Relaxed structures from a DFT study of these cases:
- Ni in place of one Mo atom in the top plane of the Mo(110) surface
- Ni in place of one Mo atom 2.1 Å below the Mo(110) surface
- Ni in place of one Mo atom 4.4 Å below the Mo(110) surface

They can include metastable forms, forms that only their symmetry keeps from distorting, and reference structures, such as a clean host or a free molecule. Many lattices were held, and may come from another functional. Learned potentials proposed many of the starting structures, and made any amorphous part.

A slab (47 Mo and 1 Ni atoms), relaxed in rev-vdW-DF2 with the first 16 atoms held:
48
Lattice="7.7127 0 0 -2.5709 7.2716 0 0 0 24.6" pbc="T T F"
Mo 0 0 5.5
Mo 2.571 0.909 5.5
Mo 5.142 1.818 5.5
Mo 0 2.727 5.5
Mo 2.571 3.636 5.5
Mo 5.142 4.545 5.5
Mo 0 5.454 5.5
Mo 2.571 6.363 5.5
Mo 3.856 0 7.727
Mo 6.427 0.909 7.727
Mo 1.286 1.818 7.727
Mo 3.856 2.727 7.727
Mo -1.286 3.636 7.727
Mo 1.286 4.545 7.727
Mo 3.856 5.454 7.727
Mo -1.286 6.363 7.727
Mo 0.001 0 9.955
Mo 2.57 0.91 9.954
Mo 5.142 1.818 9.961
Mo 0.001 2.726 9.954
Mo 2.57 3.635 9.955
Mo 5.141 4.545 9.961
Mo 0 5.453 9.961
Mo 2.572 6.362 9.961
Mo 3.852 0.003 12.181
Mo 6.429 0.909 12.185
Mo 1.285 1.818 12.195
Mo 3.855 2.726 12.185
Mo -1.281 3.632 12.181
Mo 1.285 4.542 12.185
Mo 3.856 5.453 12.19
Mo -1.286 6.364 12.185
Mo 2.563 0.914 14.429
Mo 5.142 1.817 14.439
Mo 0.008 2.721 14.429
Mo 2.591 3.664 14.449
Mo 5.168 4.525 14.391
Mo 0 5.453 14.439
Mo 2.544 6.381 14.391
Mo 5.121 7.242 14.449
Ni 3.855 5.454 16.369
Mo 6.437 0.947 16.544
Mo 3.845 2.687 16.544
Mo 6.416 3.644 16.542
Mo 1.251 4.521 16.544
Mo -1.253 6.384 16.543
Mo 1.296 7.265 16.542
Mo 1.285 1.818 16.557

A slab (47 Mo and 1 Ni atoms), relaxed in rev-vdW-DF2 with the first 16 atoms held:
48
Lattice="7.7127 0 0 -2.5709 7.2716 0 0 0 24.6" pbc="T T F"
Mo 0 0 5.5
Mo 2.571 0.909 5.5
Mo 5.142 1.818 5.5
Mo 0 2.727 5.5
Mo 2.571 3.636 5.5
Mo 5.142 4.545 5.5
Mo 0 5.454 5.5
Mo 2.571 6.363 5.5
Mo 3.856 0 7.727
Mo 6.427 0.909 7.727
Mo 1.286 1.818 7.727
Mo 3.856 2.727 7.727
Mo -1.286 3.636 7.727
Mo 1.286 4.545 7.727
Mo 3.856 5.454 7.727
Mo -1.286 6.363 7.727
Mo -0.005 2.731 9.948
Mo 2.576 6.359 9.948
Mo 0 0.002 9.956
Mo 2.571 0.909 9.96
Mo 5.143 1.816 9.956
Mo 2.569 3.636 9.956
Mo 5.142 4.545 9.975
Mo 0.002 5.454 9.956
Mo 6.428 0.909 12.174
Mo 1.279 1.822 12.173
Mo 3.838 2.701 12.202
Mo 6.425 3.637 12.179
Mo 1.286 4.545 12.174
Mo 3.859 5.452 12.179
Mo -1.267 6.388 12.202
Mo 1.292 7.267 12.173
Ni 2.571 0.909 14.323
Mo 0.008 0.003 14.421
Mo 5.134 1.816 14.421
Mo 0.038 2.7 14.404
Mo 2.572 3.627 14.421
Mo 5.142 4.545 14.399
Mo 0 5.462 14.421
Mo 2.533 6.39 14.404
Mo 3.806 2.656 16.447
Mo -1.235 6.434 16.446
Mo 6.427 0.91 16.53
Mo 6.426 3.638 16.517
Mo 1.286 4.544 16.531
Mo 3.859 5.453 16.517
Mo 1.244 1.848 16.556
Mo 1.328 7.242 16.556

A slab (47 Mo and 1 Ni atoms), relaxed in rev-vdW-DF2 with the first 16 atoms held:
48
Lattice="7.7127 0 0 -2.5709 7.2716 0 0 0 24.6" pbc="T T F"
Mo 0 0 5.5
Mo 2.571 0.909 5.5
Mo 5.142 1.818 5.5
Mo 0 2.727 5.5
Mo 2.571 3.636 5.5
Mo 5.142 4.545 5.5
Mo 0 5.454 5.5
Mo 2.571 6.363 5.5
Mo 3.856 0 7.727
Mo 6.427 0.909 7.727
Mo 1.286 1.818 7.727
Mo 3.856 2.727 7.727
Mo -1.286 3.636 7.727
Mo 1.286 4.545 7.727
Mo 3.856 5.454 7.727
Mo -1.286 6.363 7.727
Mo 2.559 0.917 9.942
Mo -0.004 2.73 9.948
Mo 5.146 4.542 9.948
Mo 2.583 6.354 9.942
Mo 0 0 9.952
Mo 5.121 1.789 9.979
Mo 2.571 3.636 9.952
Mo 0.021 5.483 9.979
Ni 3.856 0.001 12.117
Mo 6.43 0.913 12.166
Mo 1.319 1.794 12.159
Mo 3.859 2.731 12.166
Mo -1.286 3.636 12.158
Mo 1.282 4.54 12.166
Mo 3.823 5.477 12.159
Mo -1.289 6.358 12.165
Mo 0 0 14.39
Mo 2.567 0.912 14.387
Mo 5.125 1.794 14.354
Mo -0.002 2.728 14.396
Mo 2.571 3.636 14.391
Mo 5.143 4.543 14.396
Mo 0.017 5.478 14.354
Mo 2.575 6.359 14.387
Mo 3.855 0 16.507
Mo 6.423 0.899 16.503
Mo 1.29 1.814 16.526
Mo 3.848 2.72 16.503
Mo -1.286 3.636 16.485
Mo 1.293 4.552 16.503
Mo 3.85 5.457 16.527
Mo -1.282 6.373 16.503
